Relaxed structures: Mo(110) on SiO2(001) (α-cristobalite structure)

The metal film is strained to fit the substrate, and the learned potential PET-MAD placed it. DFT then relaxed the substrate's upper half and the film's two nearest planes, with the rest of the film rigid.

The interface (44 Mo, 48 O and 24 Si atoms), relaxed in r2SCAN+rVV10:
116
Lattice="4.8969 0 0 0 14.6908 0 0 0 32.3407" pbc="T T F"
O 1.147 1.602 5.5
O 1.147 6.499 5.5
O 1.147 11.396 5.5
Si 1.541 2.886 6.191
Si 1.541 7.783 6.191
Si 1.541 12.68 6.191
O 3.012 3.51 6.319
O 3.012 8.407 6.319
O 3.012 13.304 6.319
O 0.602 3.777 7.143
O 0.602 8.673 7.143
O 0.602 13.57 7.143
Si 3.949 3.969 7.555
Si 3.949 8.866 7.555
Si 3.949 13.763 7.555
O 3.718 0.605 7.981
O 3.718 5.502 7.981
O 3.718 10.399 7.981
O 3.603 3.058 8.854
O 3.603 7.955 8.854
O 3.603 12.852 8.854
Si 3.369 1.516 9.265
Si 3.369 6.412 9.265
Si 3.369 11.309 9.265
O 1.819 1.313 9.672
O 1.819 6.21 9.672
O 1.819 11.107 9.672
O 4.269 1.137 10.552
O 4.269 6.034 10.552
O 4.269 10.931 10.552
Si 0.919 0.921 10.955
Si 0.919 5.818 10.955
Si 0.919 10.715 10.955
O 1.147 4.272 11.357
O 1.147 9.169 11.357
O 1.147 14.066 11.357
O 1.252 1.821 12.249
O 1.346 6.728 12.223
O 1.248 11.627 12.25
Si 1.611 8.272 12.621
Si 1.444 3.366 12.664
Si 1.471 13.172 12.665
O 3.16 8.518 13.018
O 2.982 3.584 13.078
O 3.008 13.351 13.113
O 0.513 3.717 13.941
O 0.733 8.664 13.909
O 0.552 13.628 13.914
Si 4.085 8.9 14.297
Si 3.867 3.94 14.373
Si 3.911 13.772 14.383
O 3.882 10.438 14.726
O 3.554 0.596 14.816
O 3.613 5.482 14.779
O 3.431 3.04 15.646
O 3.775 7.967 15.576
O 3.659 12.85 15.681
Si 3.98 6.437 16.029
Si 3.138 1.511 16.082
Si 3.519 11.285 16.058
O 1.594 1.282 16.522
O 0.594 6.062 16.473
O 1.991 10.969 16.455
O 3.02 6.218 17.305
O 4.47 10.927 17.318
O 4.029 1.155 17.387
Si 1.504 5.922 17.816
Si 1.136 10.753 17.828
Si 0.699 1.053 17.882
O 1.239 9.154 18.301
O 0.787 14.119 18.441
O 1.626 4.349 18.475
Mo 1.831 12.388 19.832
Mo 0.993 2.929 19.931
Mo 3.226 4.411 20.049
Mo 0.153 8.358 19.993
Mo 4.167 13.703 20.021
Mo 3.705 1.724 20.079
Mo 0.602 5.695 20.06
Mo 2.882 7.1 20.116
Mo 2.331 9.77 20.078
Mo 4.46 11.103 20.112
Mo 1.53 0.41 20.186
Mo 0.129 1.052 22.299
Mo 2.37 2.412 22.286
Mo 4.613 3.723 22.288
Mo 1.916 5.045 22.294
Mo 4.131 6.4 22.304
Mo 1.457 7.735 22.271
Mo 3.692 9.06 22.306
Mo 1.01 10.402 22.265
Mo 3.224 11.744 22.286
Mo 0.575 13.071 22.259
Mo 2.803 14.386 22.326
Mo 1.463 0.385 24.573
Mo 3.688 1.721 24.573
Mo 1.017 3.056 24.573
Mo 3.243 4.392 24.573
Mo 0.572 5.727 24.573
Mo 2.798 7.063 24.573
Mo 0.127 8.398 24.573
Mo 2.353 9.734 24.573
Mo 4.579 11.069 24.573
Mo 1.908 12.405 24.573
Mo 4.134 13.741 24.573
Mo 0.127 1.053 26.796
Mo 2.353 2.388 26.796
Mo 4.579 3.724 26.796
Mo 1.908 5.06 26.796
Mo 4.134 6.395 26.796
Mo 1.463 7.731 26.796
Mo 3.688 9.066 26.796
Mo 1.017 10.402 26.796
Mo 3.243 11.737 26.796
Mo 0.572 13.073 26.796
Mo 2.798 14.408 26.796

The substrate's slab alone (48 O and 24 Si atoms), relaxed in r2SCAN+rVV10:
72
Lattice="4.8969 0 0 0 14.6908 0 0 0 32.3407" pbc="T T F"
O 1.147 1.602 5.5
O 1.147 6.499 5.5
O 1.147 11.396 5.5
Si 1.541 2.886 6.191
Si 1.541 7.783 6.191
Si 1.541 12.68 6.191
O 3.012 3.51 6.319
O 3.012 8.407 6.319
O 3.012 13.304 6.319
O 0.602 3.777 7.143
O 0.602 8.673 7.143
O 0.602 13.57 7.143
Si 3.949 3.969 7.555
Si 3.949 8.866 7.555
Si 3.949 13.763 7.555
O 3.718 0.605 7.981
O 3.718 5.502 7.981
O 3.718 10.399 7.981
O 3.603 3.058 8.854
O 3.603 7.955 8.854
O 3.603 12.852 8.854
Si 3.369 1.516 9.265
Si 3.369 6.412 9.265
Si 3.369 11.309 9.265
O 1.819 1.313 9.672
O 1.819 6.21 9.672
O 1.819 11.107 9.672
O 4.269 1.137 10.552
O 4.269 6.034 10.552
O 4.269 10.931 10.552
Si 0.919 0.921 10.955
Si 0.919 5.818 10.955
Si 0.919 10.715 10.955
O 1.147 4.272 11.357
O 1.147 9.169 11.357
O 1.147 14.066 11.357
O 1.287 1.825 12.242
O 1.287 6.723 12.243
O 1.286 11.617 12.243
Si 1.515 3.37 12.647
Si 1.534 8.268 12.639
Si 1.522 13.162 12.64
O 3.082 8.479 13.04
O 3.071 13.372 13.04
O 3.058 3.585 13.061
O 0.611 3.752 13.931
O 0.637 8.683 13.916
O 0.623 13.552 13.926
Si 3.96 3.953 14.349
Si 3.981 8.875 14.32
Si 3.968 13.752 14.326
O 3.732 0.604 14.735
O 3.719 10.411 14.732
O 3.692 5.488 14.77
O 3.601 3.037 15.628
O 3.669 7.952 15.608
O 3.608 12.85 15.613
Si 3.388 1.499 16.045
Si 3.374 11.315 16.037
Si 3.981 6.437 16.057
O 1.825 11.113 16.443
O 1.843 1.3 16.469
O 0.64 6.286 16.469
O 4.328 1.028 17.274
O 3.053 5.985 17.296
O 4.31 10.861 17.273
Si 0.895 0.388 17.392
Si 1.569 5.399 17.442
Si 0.886 10.237 17.406
O 1.272 8.958 18.113
O 1.279 13.78 18.061
O 1.142 4.145 18.168

The substrate's slab alone (48 O and 24 Si atoms), relaxed in r2SCAN+rVV10:
72
Lattice="4.8969 0 0 0 14.6908 0 0 0 32.3407" pbc="T T F"
O 1.147 1.602 5.5
O 1.147 6.499 5.5
O 1.147 11.396 5.5
Si 1.541 2.886 6.191
Si 1.541 7.783 6.191
Si 1.541 12.68 6.191
O 3.012 3.51 6.319
O 3.012 8.407 6.319
O 3.012 13.304 6.319
O 0.602 3.777 7.143
O 0.602 8.673 7.143
O 0.602 13.57 7.143
Si 3.949 3.969 7.555
Si 3.949 8.866 7.555
Si 3.949 13.763 7.555
O 3.718 0.605 7.981
O 3.718 5.502 7.981
O 3.718 10.399 7.981
O 3.603 3.058 8.854
O 3.603 7.955 8.854
O 3.603 12.852 8.854
Si 3.369 1.516 9.265
Si 3.369 6.412 9.265
Si 3.369 11.309 9.265
O 1.819 1.313 9.672
O 1.819 6.21 9.672
O 1.819 11.107 9.672
O 4.269 1.137 10.552
O 4.269 6.034 10.552
O 4.269 10.931 10.552
Si 0.919 0.921 10.955
Si 0.919 5.818 10.955
Si 0.919 10.715 10.955
O 1.147 4.272 11.357
O 1.147 9.169 11.357
O 1.147 14.066 11.357
O 1.301 1.824 12.239
O 1.301 6.721 12.239
O 1.301 11.618 12.239
Si 1.528 3.37 12.64
Si 1.528 8.267 12.64
Si 1.528 13.164 12.64
O 3.076 3.586 13.044
O 3.076 8.483 13.044
O 3.076 13.38 13.044
O 0.629 3.761 13.924
O 0.629 8.658 13.924
O 0.629 13.555 13.924
Si 3.975 3.964 14.33
Si 3.975 8.861 14.33
Si 3.975 13.758 14.33
O 3.74 0.611 14.741
O 3.74 5.508 14.741
O 3.74 10.404 14.741
O 3.627 3.055 15.615
O 3.627 7.952 15.615
O 3.627 12.848 15.615
Si 3.396 1.52 16.041
Si 3.396 6.417 16.041
Si 3.396 11.314 16.041
O 1.848 1.327 16.454
O 1.848 6.224 16.454
O 1.848 11.121 16.454
O 4.334 1.06 17.274
O 4.334 5.957 17.274
O 4.334 10.854 17.274
Si 0.907 0.433 17.401
Si 0.907 5.33 17.401
Si 0.907 10.227 17.401
O 1.299 4.039 18.086
O 1.299 8.936 18.086
O 1.299 13.833 18.086

The strained film alone (44 Mo atoms), relaxed in r2SCAN+rVV10:
44
Lattice="4.8969 0 0 0 14.6908 0 0 0 32.3407" pbc="T T F"
Mo 3.414 0.705 20.31
Mo 0.743 2.04 20.31
Mo 2.969 3.376 20.31
Mo 0.298 4.711 20.31
Mo 2.524 6.047 20.31
Mo 4.75 7.382 20.31
Mo 2.079 8.718 20.31
Mo 4.305 10.053 20.31
Mo 1.634 11.389 20.31
Mo 3.86 12.724 20.31
Mo 1.189 14.06 20.31
Mo 4.752 0.035 22.525
Mo 2.081 1.371 22.525
Mo 4.307 2.706 22.525
Mo 1.636 4.042 22.525
Mo 3.862 5.377 22.525
Mo 1.191 6.713 22.525
Mo 3.417 8.048 22.525
Mo 0.746 9.384 22.525
Mo 2.972 10.719 22.525
Mo 0.301 12.055 22.525
Mo 2.527 13.39 22.525
Mo 3.416 0.7 24.818
Mo 0.745 2.036 24.818
Mo 2.971 3.372 24.818
Mo 0.3 4.707 24.818
Mo 2.525 6.043 24.818
Mo 4.751 7.378 24.818
Mo 2.08 8.714 24.818
Mo 4.306 10.049 24.818
Mo 1.635 11.385 24.818
Mo 3.861 12.72 24.818
Mo 1.19 14.056 24.818
Mo 4.751 0.033 27.041
Mo 2.08 1.368 27.041
Mo 4.306 2.704 27.041
Mo 1.635 4.039 27.041
Mo 3.861 5.375 27.041
Mo 1.19 6.71 27.041
Mo 3.416 8.046 27.041
Mo 0.745 9.381 27.041
Mo 2.971 10.717 27.041
Mo 0.3 12.052 27.041
Mo 2.525 13.388 27.041
